Relaxed structures: Hf3Ti3CoSb2

In Hf3Ti3CoSb2, a fraction x of the Ti atoms was replaced by Nb. Every composition used one cell of 9 atoms with 3 of these sites, and the atoms and the lattice relaxed.

Hf3Ti3CoSb2 (P-62m), relaxed in r2SCAN+rVV10 (our DFT code):
{"group": "P-62m", "cell": {"a": 7.557, "c": 3.422}, "sites": [["Co", "1b", 0, 0, 0.5], ["Hf", "3f", 0, 0.7565, 0], ["Sb", "2c", "1/3", "2/3", 0], ["Ti", "3g", 0, 0.3991, 0.5]]}

Hf3Ti3CoSb2 (P-62m), relaxed in OFR2 (VASP):
{"group": "P-62m", "cell": {"a": 7.538, "c": 3.41}, "sites": [["Co", "1b", 0, 0, 0.5], ["Hf", "3f", 0, 0.7568, 0], ["Sb", "2c", "1/3", "2/3", 0], ["Ti", "3g", 0, 0.3984, 0.5]]}

Hf3Ti3CoSb2 (P-62m), relaxed in HSE12s (our DFT code):
{"group": "P-62m", "cell": {"a": 7.566, "c": 3.416}, "sites": [["Co", "1b", 0, 0, 0.5], ["Hf", "3f", 0, 0.7572, 0], ["Sb", "2c", "1/3", "2/3", 0], ["Ti", "3g", 0, 0.4015, 0.5]]}

Hf3Ti3CoSb2 (P-62m), relaxed in optB88-vdW (SIESTA):
{"group": "P-62m", "cell": {"a": 7.62, "c": 3.449}, "sites": [["Co", "1b", 0, 0, 0.5], ["Hf", "3f", 0, 0.7573, 0], ["Sb", "2c", "1/3", "2/3", 0], ["Ti", "3g", 0, 0.3964, 0.5]]}

Hf3Ti2NbCoSb2 (Amm2), relaxed in PBEsol (our DFT code):
{"group": "Amm2", "cell": {"a": 3.405, "b": 13.044, "c": 7.539}, "sites": [["Co", "2b", 0.5, 0, 0.002], ["Hf", "2a", 0, 0, 0.2449], ["Hf", "4d", 0, 0.1213, 0.8781], ["Nb", "2b", 0.5, 0, 0.5997], ["Sb", "4d", 0, 0.168, 0.4988], ["Ti", "4e", 0.5, 0.1999, 0.1998]]}

Hf3Ti2NbCoSb2 (Amm2), relaxed in LDA (VASP):
{"group": "Amm2", "cell": {"a": 3.372, "b": 12.951, "c": 7.478}, "sites": [["Co", "2b", 0.5, 0, 0.0021], ["Hf", "2a", 0, 0, 0.2443], ["Hf", "4d", 0, 0.1209, 0.8786], ["Nb", "2b", 0.5, 0, 0.6001], ["Sb", "4d", 0, 0.1683, 0.4986], ["Ti", "4e", 0.5, 0.1997, 0.1996]]}

Hf3Ti2NbCoSb2 (Amm2), relaxed in r2SCAN+rVV10 (our DFT code):
{"group": "Amm2", "cell": {"a": 3.431, "b": 13.091, "c": 7.557}, "sites": [["Co", "2b", 0.5, 0, 0.0022], ["Hf", "2a", 0, 0, 0.2448], ["Hf", "4d", 0, 0.1209, 0.8785], ["Nb", "2b", 0.5, 0, 0.598], ["Sb", "4d", 0, 0.1682, 0.4988], ["Ti", "4e", 0.5, 0.2002, 0.2002]]}

Hf3Ti2NbCoSb2 (Amm2), relaxed in OFR2 (VASP):
{"group": "Amm2", "cell": {"a": 3.417, "b": 13.054, "c": 7.539}, "sites": [["Co", "2b", 0.5, 0, 0.0022], ["Hf", "2a", 0, 0, 0.2444], ["Hf", "4d", 0, 0.1208, 0.8785], ["Nb", "2b", 0.5, 0, 0.5992], ["Sb", "4d", 0, 0.168, 0.4989], ["Ti", "4e", 0.5, 0.1998, 0.1998]]}

Hf3Ti2NbCoSb2 (Amm2), relaxed in HSE06 (our DFT code):
{"group": "Amm2", "cell": {"a": 3.426, "b": 13.106, "c": 7.571}, "sites": [["Co", "2b", 0.5, 0, 0.0019], ["Hf", "2a", 0, 0, 0.2443], ["Hf", "4d", 0, 0.121, 0.879], ["Nb", "2b", 0.5, 0, 0.5964], ["Sb", "4d", 0, 0.1677, 0.4989], ["Ti", "4e", 0.5, 0.201, 0.2008]]}

Hf3Ti2NbCoSb2 (Amm2), relaxed in HSE12s (our DFT code):
{"group": "Amm2", "cell": {"a": 3.425, "b": 13.101, "c": 7.565}, "sites": [["Co", "2b", 0.5, 0, 0.0018], ["Hf", "2a", 0, 0, 0.2442], ["Hf", "4d", 0, 0.1208, 0.8791], ["Nb", "2b", 0.5, 0, 0.5955], ["Sb", "4d", 0, 0.1678, 0.499], ["Ti", "4e", 0.5, 0.2011, 0.2011]]}

Hf3Ti2NbCoSb2 (Amm2), relaxed in optB88-vdW (SIESTA):
{"group": "Amm2", "cell": {"a": 3.456, "b": 13.208, "c": 7.62}, "sites": [["Co", "2b", 0.5, 0, 0.0031], ["Hf", "2a", 0, 0, 0.2443], ["Hf", "4d", 0, 0.1204, 0.8786], ["Nb", "2b", 0.5, 0, 0.6014], ["Sb", "4d", 0, 0.1685, 0.4985], ["Ti", "4e", 0.5, 0.1988, 0.1985]]}

Hf3TiNb2CoSb2 (Amm2), relaxed in PBEsol (our DFT code):
{"group": "Amm2", "cell": {"a": 3.434, "b": 13.025, "c": 7.51}, "sites": [["Co", "2b", 0.5, 0, 0.9979], ["Hf", "2a", 0, 0, 0.2411], ["Hf", "4d", 0, 0.1221, 0.8788], ["Nb", "4e", 0.5, 0.2011, 0.201], ["Sb", "4d", 0, 0.1649, 0.501], ["Ti", "2b", 0.5, 0, 0.5992]]}

Hf3TiNb2CoSb2 (Amm2), relaxed in r2SCAN+rVV10 (our DFT code):
{"group": "Amm2", "cell": {"a": 3.466, "b": 13.042, "c": 7.533}, "sites": [["Co", "2b", 0.5, 0, 0.0026], ["Hf", "2a", 0, 0, 0.7601], ["Hf", "4d", 0, 0.122, 0.121], ["Nb", "4e", 0.5, 0.2021, 0.7978], ["Sb", "4d", 0, 0.1647, 0.4989], ["Ti", "2b", 0.5, 0, 0.4018]]}

Hf3TiNb2CoSb2 (Amm2), relaxed in OFR2 (VASP):
{"group": "Amm2", "cell": {"a": 3.447, "b": 13.02, "c": 7.514}, "sites": [["Co", "2b", 0.5, 0, 0.9975], ["Hf", "2a", 0, 0, 0.24], ["Hf", "4d", 0, 0.1219, 0.8792], ["Nb", "4e", 0.5, 0.2014, 0.2014], ["Sb", "4d", 0, 0.1649, 0.501], ["Ti", "2b", 0.5, 0, 0.5991]]}

Hf3TiNb2CoSb2 (Amm2), relaxed in HSE06 (our DFT code):
{"group": "Amm2", "cell": {"a": 3.472, "b": 13.045, "c": 7.531}, "sites": [["Co", "2b", 0.5, 0, 0.9975], ["Hf", "2a", 0, 0, 0.2395], ["Hf", "4d", 0, 0.1219, 0.8789], ["Nb", "4e", 0.5, 0.2034, 0.2036], ["Sb", "4d", 0, 0.1651, 0.5009], ["Ti", "2b", 0.5, 0, 0.5963]]}

Hf3Nb3CoSb2 (P-62m), relaxed in PBEsol (our DFT code):
{"group": "P-62m", "cell": {"a": 7.47, "c": 3.488}, "sites": [["Co", "1b", 0, 0, 0.5], ["Hf", "3f", 0, 0.7582, 0], ["Nb", "3g", 0, 0.4047, 0.5], ["Sb", "2c", "1/3", "2/3", 0]]}

Hf3Nb3CoSb2 (P-62m), relaxed in LDA (VASP):
{"group": "P-62m", "cell": {"a": 7.418, "c": 3.459}, "sites": [["Co", "1b", 0, 0, 0.5], ["Hf", "3f", 0, 0.7589, 0], ["Nb", "3g", 0, 0.4042, 0.5], ["Sb", "2c", "1/3", "2/3", 0]]}

Hf3Nb3CoSb2 (P-62m), relaxed in r2SCAN+rVV10 (our DFT code):
{"group": "P-62m", "cell": {"a": 7.486, "c": 3.521}, "sites": [["Co", "1b", 0, 0, 0.5], ["Hf", "3f", 0, 0.7587, 0], ["Nb", "3g", 0, 0.4068, 0.5], ["Sb", "2c", "1/3", "2/3", 0]]}

Hf3Nb3CoSb2 (P-62m), relaxed in OFR2 (VASP):
{"group": "P-62m", "cell": {"a": 7.468, "c": 3.502}, "sites": [["Co", "1b", 0, 0, 0.5], ["Hf", "3f", 0, 0.7589, 0], ["Nb", "3g", 0, 0.4055, 0.5], ["Sb", "2c", "1/3", "2/3", 0]]}

Hf3Nb3CoSb2 (P-62m), relaxed in HSE06 (our DFT code):
{"group": "P-62m", "cell": {"a": 7.487, "c": 3.524}, "sites": [["Co", "1b", 0, 0, 0.5], ["Hf", "3f", 0, 0.7587, 0], ["Nb", "3g", 0, 0.4092, 0.5], ["Sb", "2c", "1/3", "2/3", 0]]}

Hf3Nb3CoSb2 (P-62m), relaxed in HSE12s (our DFT code):
{"group": "P-62m", "cell": {"a": 7.48, "c": 3.526}, "sites": [["Co", "1b", 0, 0, 0.5], ["Hf", "3f", 0, 0.7587, 0], ["Nb", "3g", 0, 0.4101, 0.5], ["Sb", "2c", "1/3", "2/3", 0]]}

Hf3Nb3CoSb2 (P-62m), relaxed in optB88-vdW (SIESTA):
{"group": "P-62m", "cell": {"a": 7.562, "c": 3.54}, "sites": [["Co", "1b", 0, 0, 0.5], ["Hf", "3f", 0, 0.7595, 0], ["Nb", "3g", 0, 0.4021, 0.5], ["Sb", "2c", "1/3", "2/3", 0]]}
